Relaxed structures: Cmcm NaAlF4(010) on Pnma MoO3(100)

3 cells of NaAlF4(010) on 4 of MoO3(100), with [100] along [010]; the film is strained by +2.2% and −0.2% in the plane and −0.6% along its normal. The learned potential PET-MAD placed the film on the substrate, for up to three pairs of terminations. DFT then relaxed up to 6 Å on each side of the interface, with the rest of the substrate held and the rest of the film rigid, and the same atoms of each slab alone.

The interface (18 Al, 72 F, 24 Mo, 18 Na and 72 O atoms), relaxed in r2SCAN+rVV10:
204
Lattice="3.6869 0 0 0 15.6058 0 0 0 56" pbc="T T F"
O 0.919 0.112 6.956
O 0.919 4.014 6.956
O 0.919 7.915 6.956
O 0.919 11.816 6.956
Mo 0.919 0.282 8.612
Mo 0.919 4.184 8.612
Mo 0.919 8.085 8.612
Mo 0.919 11.987 8.612
O 0.918 2.015 8.829
O 0.918 5.917 8.829
O 0.918 9.818 8.829
O 0.918 13.72 8.829
O 2.762 3.886 9.153
O 2.762 7.787 9.153
O 2.762 11.689 9.153
O 2.762 15.59 9.153
O 0.917 0.001 10.99
O 0.917 3.903 10.99
O 0.917 7.804 10.99
O 0.917 11.706 10.99
O 2.76 1.88 11.29
O 2.76 5.781 11.29
O 2.76 9.682 11.29
O 2.76 13.584 11.29
Mo 2.764 3.609 11.518
Mo 2.764 7.51 11.518
Mo 2.764 11.412 11.518
Mo 2.764 15.313 11.518
O 2.765 3.767 13.183
O 2.765 7.669 13.183
O 2.765 11.57 13.183
O 2.765 15.472 13.183
O 0.922 1.817 13.777
O 0.922 5.718 13.777
O 0.922 9.62 13.777
O 0.922 13.521 13.777
Mo 0.922 1.651 15.443
Mo 0.922 5.553 15.443
Mo 0.922 9.454 15.443
Mo 0.922 13.355 15.443
O 0.922 3.819 15.666
O 0.922 7.721 15.666
O 0.922 11.622 15.666
O 0.922 15.523 15.666
O 2.765 1.95 15.974
O 2.765 5.852 15.974
O 2.765 9.753 15.974
O 2.765 13.655 15.974
O 0.922 1.951 17.794
O 0.922 5.853 17.794
O 0.922 9.754 17.794
O 0.922 13.655 17.794
O 2.765 0.082 18.102
O 2.765 3.984 18.102
O 2.765 7.885 18.102
O 2.765 11.787 18.102
Mo 2.765 2.25 18.325
Mo 2.765 6.152 18.325
Mo 2.765 10.053 18.325
Mo 2.765 13.955 18.325
O 2.765 2.085 19.991
O 2.765 5.986 19.991
O 2.765 9.888 19.991
O 2.765 13.789 19.991
O 0.922 0.134 20.586
O 0.922 4.035 20.586
O 0.922 7.937 20.586
O 0.922 11.838 20.586
Mo 0.922 0.294 22.249
Mo 0.921 4.199 22.249
Mo 0.921 8.103 22.248
Mo 0.921 12.001 22.248
O 0.921 2.024 22.478
O 0.921 5.927 22.475
O 0.921 9.833 22.475
O 0.921 13.733 22.477
O 2.765 0 22.786
O 2.765 3.899 22.785
O 2.765 7.802 22.773
O 2.765 11.708 22.776
O 0.921 3.899 24.611
O 0.921 7.806 24.612
O 0.921 11.707 24.622
O 0.922 15.603 24.62
O 2.765 1.875 24.949
O 2.765 5.777 24.928
O 2.765 9.677 24.903
O 2.765 13.573 24.929
Mo 2.764 3.612 25.146
Mo 2.767 15.306 25.147
Mo 2.765 7.512 25.151
Mo 2.764 11.406 25.153
O 2.763 3.815 26.802
O 2.764 7.693 26.806
O 2.763 11.528 26.815
O 2.765 15.461 26.808
F 0.911 0.902 29.116
F 0.913 3.451 29.128
Na 2.757 4.768 29.112
F 0.913 6.108 29.07
F 0.914 8.65 29.088
Na 2.757 9.976 29.074
F 0.914 11.286 29.118
F 0.913 13.834 29.094
Na 2.756 15.176 29.211
Al 0.912 2.171 30.314
Al 0.914 7.372 30.285
Al 0.914 12.569 30.302
F 2.756 2.164 30.408
F 2.757 7.367 30.376
F 2.758 12.577 30.396
F 0.913 0.863 31.608
F 0.913 3.459 31.622
F 0.913 6.063 31.587
F 0.913 8.665 31.598
F 0.913 11.278 31.612
F 0.913 13.878 31.599
F 2.756 4.776 32.816
F 2.756 9.966 32.815
F 2.756 15.171 32.816
Al 0.913 4.771 32.875
Al 0.912 9.969 32.874
Al 0.913 15.172 32.878
F 0.914 0.814 34.13
F 0.912 3.525 34.132
F 0.914 6.015 34.13
F 0.912 8.726 34.132
F 0.914 11.217 34.13
F 0.912 13.928 34.132
Na 2.756 2.169 34.457
Na 2.756 7.371 34.457
Na 2.756 12.573 34.457
Na 0.913 4.77 36.096
Na 0.913 9.972 36.096
Na 0.913 15.174 36.096
F 2.757 0.922 36.422
F 2.756 3.415 36.423
F 2.757 6.124 36.422
F 2.756 8.617 36.423
F 2.757 11.326 36.422
F 2.756 13.819 36.423
F 0.913 2.168 37.739
Al 2.756 2.168 37.679
F 0.913 7.37 37.739
Al 2.756 7.37 37.679
F 0.913 12.572 37.739
Al 2.756 12.572 37.679
F 2.756 0.867 38.944
F 2.756 3.466 38.947
F 2.756 6.069 38.944
F 2.756 8.668 38.947
F 2.756 11.271 38.944
F 2.756 13.87 38.947
F 0.913 4.768 40.15
Al 2.756 4.769 40.211
F 0.913 9.97 40.15
Al 2.756 9.971 40.211
F 0.913 15.172 40.15
Al 2.756 15.173 40.211
F 2.757 0.814 41.467
F 2.755 3.525 41.469
F 2.757 6.015 41.467
F 2.755 8.726 41.469
F 2.757 11.217 41.467
F 2.755 13.928 41.469
Na 0.913 2.169 41.794
Na 0.913 7.371 41.794
Na 0.913 12.573 41.794
Na 2.756 4.77 43.433
Na 2.756 9.972 43.433
Na 2.756 15.174 43.433
F 0.913 0.922 43.759
F 0.912 3.415 43.76
F 0.913 6.124 43.759
F 0.912 8.617 43.76
F 0.913 11.326 43.759
F 0.912 13.819 43.76
Al 0.914 2.168 45.016
Al 0.914 7.37 45.016
Al 0.914 12.571 45.016
F 2.757 2.169 45.078
F 2.757 7.371 45.078
F 2.757 12.573 45.078
F 0.913 0.86 46.282
F 0.912 3.466 46.29
F 0.913 6.062 46.282
F 0.912 8.668 46.29
F 0.913 11.264 46.282
F 0.912 13.869 46.29
F 2.756 4.766 47.504
F 2.756 9.968 47.504
F 2.756 15.17 47.504
Al 0.913 4.769 47.591
Al 0.913 9.971 47.591
Al 0.913 15.173 47.591
F 0.912 0.85 48.785
Na 2.754 2.174 48.776
F 0.912 3.498 48.798
F 0.912 6.052 48.785
Na 2.754 7.376 48.776
F 0.912 8.7 48.798
F 0.912 11.254 48.785
Na 2.754 12.578 48.776
F 0.912 13.902 48.798

The strained slab of Cmcm NaAlF4(010) alone (18 Al, 72 F and 18 Na atoms), relaxed in r2SCAN+rVV10:
108
Lattice="3.6869 0 0 0 15.6058 0 0 0 33.6" pbc="T T F"
F 0.904 0.897 6.949
F 0.906 11.301 6.949
F 0.906 3.449 6.964
Na 2.748 4.774 6.972
F 0.905 6.098 6.95
F 0.907 8.652 6.964
Na 2.749 9.976 6.972
F 0.905 13.854 6.963
Na 2.747 15.178 6.971
Al 0.906 2.166 8.156
F 2.748 2.16 8.244
Al 0.907 7.368 8.156
F 2.751 7.365 8.245
Al 0.908 12.571 8.156
F 2.751 12.566 8.245
F 0.907 0.861 9.453
F 0.907 3.457 9.464
F 0.906 6.062 9.454
F 0.906 8.659 9.465
F 0.906 11.265 9.453
F 0.907 13.861 9.465
Al 0.909 4.766 10.729
F 2.751 4.767 10.667
Al 0.909 9.968 10.729
F 2.752 9.968 10.667
Al 0.909 15.17 10.729
F 2.752 15.17 10.667
F 0.908 0.811 11.983
F 0.906 3.522 11.985
F 0.908 6.013 11.983
F 0.906 8.724 11.985
F 0.908 11.215 11.983
F 0.906 13.926 11.985
Na 2.751 2.167 12.31
Na 2.751 7.369 12.31
Na 2.751 12.57 12.31
Na 0.907 4.768 13.949
Na 0.907 9.97 13.949
Na 0.907 15.171 13.949
F 2.751 0.92 14.275
F 2.75 3.412 14.276
F 2.751 6.122 14.275
F 2.75 8.614 14.276
F 2.751 11.324 14.275
F 2.75 13.816 14.276
Al 2.751 2.166 15.532
Al 2.751 7.368 15.532
Al 2.751 12.57 15.532
F 0.907 2.166 15.592
F 0.907 7.367 15.592
F 0.907 12.569 15.592
F 2.75 0.865 16.798
F 2.75 3.464 16.8
F 2.75 6.067 16.798
F 2.75 8.666 16.8
F 2.75 11.269 16.798
F 2.75 13.868 16.8
F 0.907 4.766 18.004
F 0.907 9.968 18.004
F 0.907 15.17 18.004
Al 2.751 4.767 18.064
Al 2.751 9.969 18.064
Al 2.751 15.171 18.064
F 2.752 0.811 19.32
F 2.75 3.522 19.323
F 2.752 6.013 19.32
F 2.75 8.724 19.323
F 2.752 11.215 19.32
F 2.75 13.926 19.323
Na 0.907 2.167 19.647
Na 0.907 7.369 19.647
Na 0.907 12.57 19.647
Na 2.751 4.768 21.286
Na 2.751 9.97 21.286
Na 2.751 15.171 21.286
F 0.908 0.92 21.612
F 0.907 3.412 21.613
F 0.908 6.122 21.612
F 0.907 8.614 21.613
F 0.908 11.324 21.612
F 0.907 13.816 21.613
Al 0.909 2.165 22.869
F 2.751 2.167 22.932
Al 0.909 7.367 22.869
F 2.751 7.369 22.932
Al 0.909 12.569 22.869
F 2.751 12.571 22.932
F 0.908 0.858 24.135
F 0.907 3.463 24.143
F 0.908 6.059 24.135
F 0.907 8.665 24.143
F 0.908 11.261 24.135
F 0.907 13.867 24.143
Al 0.908 4.767 25.445
F 2.751 4.764 25.357
Al 0.908 9.969 25.445
F 2.751 9.966 25.357
Al 0.908 15.17 25.445
F 2.751 15.168 25.357
F 0.907 0.848 26.639
Na 2.749 2.172 26.63
F 0.907 6.05 26.639
Na 2.749 7.374 26.63
F 0.907 11.252 26.639
Na 2.749 12.576 26.63
F 0.906 3.496 26.651
F 0.906 8.698 26.651
F 0.906 13.9 26.651
